Relaxed point defects in Mg6NiO8 (Fm-3m)

Each is one defect in a periodic cell, named by the atoms that it adds and removes. Nearby atoms may have rearranged, and its site needn't be the most stable one. Unless it was free, the lattice is the bulk crystal's, which may come from another functional.

Ga in place of one Mg atom (GaMg35Ni6O48, atomic moments summing to 0.9 μB), loosely relaxed in r2SCAN:
90
Lattice="8.3274 -4.1637 4.1637 8.3274 4.1637 -4.1637 4.1637 8.3274 4.1637" pbc="T T T"
O 8.329 4.242 -2.19
O 6.253 2.086 -2.081
Mg 8.329 2.082 -2.077
O 10.406 2.087 -2.079
Mg 6.239 4.148 -2.08
Mg 10.418 4.149 -2.078
Ga 8.331 6.245 -2.084
O 10.361 6.246 -2.082
O 8.329 6.399 -0.069
Ni 0.003 0.006 0.003
O 1.904 0.007 0.009
O 14.755 0.007 0.007
O 8.329 1.896 -0.001
Mg 6.25 2.083 0.001
Mg 10.408 2.082 0.001
Mg 14.566 2.082 -0.018
O 4.163 2.269 0.005
O 12.497 2.268 0.004
Ni 4.166 4.164 -0.001
O 6.069 4.167 -0.002
O 10.591 4.167 -0.002
Ni 12.493 4.163 -0.001
O 14.396 4.161 0
O 12.491 6.06 -0.006
Mg 6.236 6.246 0.016
Mg 10.422 6.246 0.015
Ni 8.331 8.323 -0.005
O 10.234 8.321 -0.009
Mg 10.413 10.41 -0.001
O 12.493 10.594 0.012
O 8.331 -0.004 1.902
O 4.161 4.161 1.908
O 12.499 4.158 1.905
O 8.327 8.316 1.936
O 16.66 8.328 1.903
O 6.253 -2.078 2.084
O 10.409 -2.079 2.083
Mg 6.252 0.001 2.08
Mg 10.412 0 2.079
Mg 4.182 2.084 2.081
O 6.249 2.082 2.082
Mg 8.33 2.082 2.081
O 10.411 2.082 2.08
Mg 12.479 2.08 2.081
O 14.628 2.082 2.08
Mg 6.248 4.164 2.082
Mg 10.409 4.163 2.082
Mg 14.569 4.178 2.077
O 6.253 6.243 2.078
Mg 8.329 6.249 2.092
O 10.407 6.242 2.077
Mg 12.494 6.248 2.083
O 14.582 6.241 2.077
Mg 16.659 6.247 2.075
Mg 6.248 8.327 2.081
Mg 10.403 8.328 2.08
Mg 14.576 8.328 2.081
Mg 8.331 10.396 2.075
O 16.658 4.087 2.191
O 4.162 0.006 2.257
O 12.499 0.002 2.254
O 8.329 4.167 2.259
O 12.492 8.328 2.259
Mg 10.424 -2.082 4.145
O 8.331 -2.232 4.23
O 10.591 -0.003 4.163
O 12.497 1.895 4.156
Mg 6.252 2.082 4.161
Mg 10.41 2.081 4.161
O 8.331 2.267 4.162
O 6.429 4.166 4.164
Ni 8.329 4.164 4.163
O 10.229 4.164 4.163
O 14.757 4.156 4.153
O 8.329 6.059 4.167
O 16.659 6.06 4.15
Mg 10.412 6.246 4.162
Mg 14.58 6.241 4.162
Mg 6.243 6.25 4.163
O 12.495 6.433 4.158
O 10.595 8.327 4.162
Ni 12.494 8.327 4.162
O 14.395 8.325 4.161
Mg 10.422 0.016 6.241
O 10.407 2.078 6.243
Mg 10.422 4.163 6.245
Mg 8.33 6.243 6.242
Mg 12.495 6.241 6.233
Mg 12.494 2.096 6.251
O 12.497 4.175 6.386

Ga in place of one Mg atom (GaMg77Ni13O104, charge +1), loosely relaxed in r2SCAN:
195
Lattice="12.4911 0 -4.1637 4.1637 -12.4911 0 0 4.1637 -12.4911" pbc="T T T"
O 12.495 -4.172 -14.751
O 8.328 0.001 -14.759
Mg 14.554 -8.346 -14.569
O 10.401 -6.245 -14.572
Mg 12.466 -6.246 -14.574
O 14.636 -6.245 -14.573
Mg 10.406 -4.161 -14.572
Mg 14.554 -4.145 -14.577
O 10.409 -2.082 -14.573
Mg 12.487 -2.08 -14.573
Mg 10.408 -0.002 -14.572
Mg 8.323 2.078 -14.573
O 10.417 2.087 -14.573
Mg 12.491 2.069 -14.561
O 12.496 -8.32 -14.395
O 12.492 -0.002 -14.391
Ni 4.164 -8.314 -12.479
O 6.059 -8.317 -12.481
O 10.594 -8.326 -12.492
Ni 12.49 -8.324 -12.494
O 14.389 -8.325 -12.495
O 12.496 -6.424 -12.499
Mg 14.554 -6.25 -12.472
Mg 6.265 -6.241 -12.51
Mg 10.41 -6.245 -12.491
O 8.323 -6.067 -12.483
O 6.429 -4.166 -12.487
Ni 8.329 -4.167 -12.488
O 10.224 -4.165 -12.49
O 14.76 -4.174 -12.501
O 8.326 -2.27 -12.488
Mg 6.246 -2.078 -12.496
Mg 10.409 -2.082 -12.49
O 4.163 -1.9 -12.49
O 12.492 -1.897 -12.492
O 2.263 0.002 -12.489
Ni 4.162 -0.002 -12.491
O 6.06 0.001 -12.49
O 10.595 -0.001 -12.492
Ni 12.493 0.002 -12.491
O 4.163 1.897 -12.49
O 12.492 1.9 -12.492
Mg 2.087 2.082 -12.492
Mg 6.246 2.083 -12.492
Mg 10.408 2.078 -12.486
O 8.329 2.27 -12.494
O 4.164 -6.405 -12.427
O 4.164 -8.264 -10.57
O 12.493 -8.326 -10.597
O 8.323 -4.171 -10.588
O 4.163 0.002 -10.59
O 12.492 -0.001 -10.595
Mg 6.266 -8.346 -10.405
Mg 10.413 -8.329 -10.409
Mg 14.572 -8.331 -10.407
Ga 4.165 -6.247 -10.408
O 6.184 -6.246 -10.409
Mg 8.353 -6.245 -10.408
O 10.418 -6.245 -10.41
Mg 12.493 -6.245 -10.405
O 14.585 -6.245 -10.415
Mg 10.412 -4.162 -10.408
Mg 14.568 -4.163 -10.408
Mg 6.265 -4.145 -10.413
O 2.09 -2.086 -10.409
Mg 4.164 -2.069 -10.421
O 6.238 -2.087 -10.409
Mg 8.332 -2.078 -10.409
O 10.41 -2.082 -10.408
Mg 12.491 -2.08 -10.408
Mg 2.082 0.001 -10.409
Mg 6.247 0.002 -10.41
Mg 10.41 -0.001 -10.409
O 2.074 2.087 -10.409
Mg 4.168 2.08 -10.409
O 6.246 2.082 -10.409
Mg 8.326 2.08 -10.41
O 10.409 2.082 -10.409
O 8.324 -8.319 -10.231
O 4.164 -4.227 -10.248
O 12.493 -4.163 -10.225
O 8.327 0 -10.223
O 4.164 -6.085 -8.39
O 12.491 -10.595 -8.327
Mg 14.572 -10.409 -8.329
O 6.431 -8.324 -8.331
Ni 8.331 -8.325 -8.331
O 10.226 -8.325 -8.328
O 14.757 -8.327 -8.328
O 8.324 -6.424 -8.334
Mg 6.266 -6.25 -8.309
Mg 10.413 -6.243 -8.326
Mg 14.572 -6.244 -8.326
O 12.493 -6.059 -8.326
Ni 4.164 -4.176 -8.34
O 6.06 -4.173 -8.337
O 10.597 -4.162 -8.326
Ni 12.494 -4.161 -8.327
O 4.164 -2.292 -8.341
O 12.493 -2.262 -8.326
Mg 2.077 -2.082 -8.327
Mg 6.251 -2.081 -8.327
Mg 10.41 -2.081 -8.326
O 8.328 -1.9 -8.327
O 1.901 -0.002 -8.33
O 6.428 -0.002 -8.329
Ni 8.327 -0.002 -8.325
O 10.226 0.001 -8.326
Mg 2.084 2.079 -8.322
Mg 6.246 2.082 -8.327
O 4.163 2.27 -8.33
O 4.164 -4.177 -6.456
O 8.327 -8.325 -6.434
O 12.493 -4.161 -6.427
O 8.327 0 -6.426
O 6.24 -6.245 -6.252
O 6.242 -2.086 -6.251
O 6.246 -10.409 -6.246
Mg 8.328 -10.41 -6.247
O 10.409 -10.409 -6.245
Mg 12.486 -10.409 -6.249
O 14.579 -10.41 -6.24
Mg 6.247 -8.331 -6.243
Mg 10.41 -8.327 -6.246
Mg 14.571 -8.323 -6.248
Mg 4.166 -6.257 -6.233
Mg 8.333 -6.245 -6.242
O 10.41 -6.244 -6.246
Mg 12.49 -6.244 -6.244
O 14.573 -6.245 -6.245
Mg 6.251 -4.163 -6.245
Mg 10.411 -4.163 -6.245
O 2.087 -2.086 -6.25
Mg 4.164 -2.081 -6.245
Mg 8.328 -2.081 -6.245
O 10.413 -2.077 -6.24
Mg 12.491 -2.082 -6.246
Mg 2.081 -0.001 -6.245
Mg 6.244 0 -6.246
Mg 10.404 0 -6.246
Mg 0 2.08 -6.247
O 4.164 -8.328 -6.063
O 12.492 -8.329 -6.057
O 8.328 -4.163 -6.064
O 4.163 -0.002 -6.063
O 12.491 0.014 -6.036
O 8.325 -10.595 -4.165
Mg 6.246 -10.41 -4.165
Mg 10.406 -10.411 -4.165
Mg 14.553 -10.405 -4.182
O 4.164 -10.226 -4.166
O 12.495 -10.23 -4.157
Ni 4.163 -8.327 -4.164
O 6.062 -8.327 -4.164
O 10.592 -8.329 -4.163
Ni 12.488 -8.33 -4.16
O 14.388 -8.33 -4.16
O 4.163 -6.428 -4.162
O 12.492 -6.433 -4.161
Mg 6.247 -6.245 -4.163
Mg 10.409 -6.246 -4.164
O 8.327 -6.059 -4.164
O 1.902 -4.162 -4.163
O 6.429 -4.164 -4.166
Ni 8.328 -4.16 -4.167
O 10.227 -4.162 -4.162
O 8.327 -2.262 -4.163
Mg 2.082 -2.082 -4.164
Mg 6.245 -2.082 -4.164
Mg 10.404 -2.082 -4.164
O 4.162 -1.901 -4.165
O 2.262 -0.001 -4.164
Ni 4.161 -0.002 -4.164
O 6.058 -0.002 -4.165
O 10.596 0.01 -4.154
O 12.491 -1.871 -4.15
O 4.164 -8.327 -2.265
O 4.162 0 -2.266
Mg 4.161 -10.397 -2.095
O 6.234 -10.41 -2.076
Mg 8.326 -10.409 -2.086
Mg 6.247 -8.323 -2.084
Mg 4.163 -6.243 -2.081
O 6.245 -6.245 -2.082
Mg 8.328 -6.244 -2.081
Mg 2.082 -4.163 -2.082
Mg 6.245 -4.163 -2.083
O 2.077 -2.077 -2.077
Mg 4.163 -2.083 -2.083
O 6.245 -2.081 -2.083
Mg 2.087 -0.001 -2.083
Mg 6.243 -0.001 -2.083
O 8.325 -8.328 -1.894
O 4.163 -4.162 -1.896
Mg 2.08 -6.243 -0.005
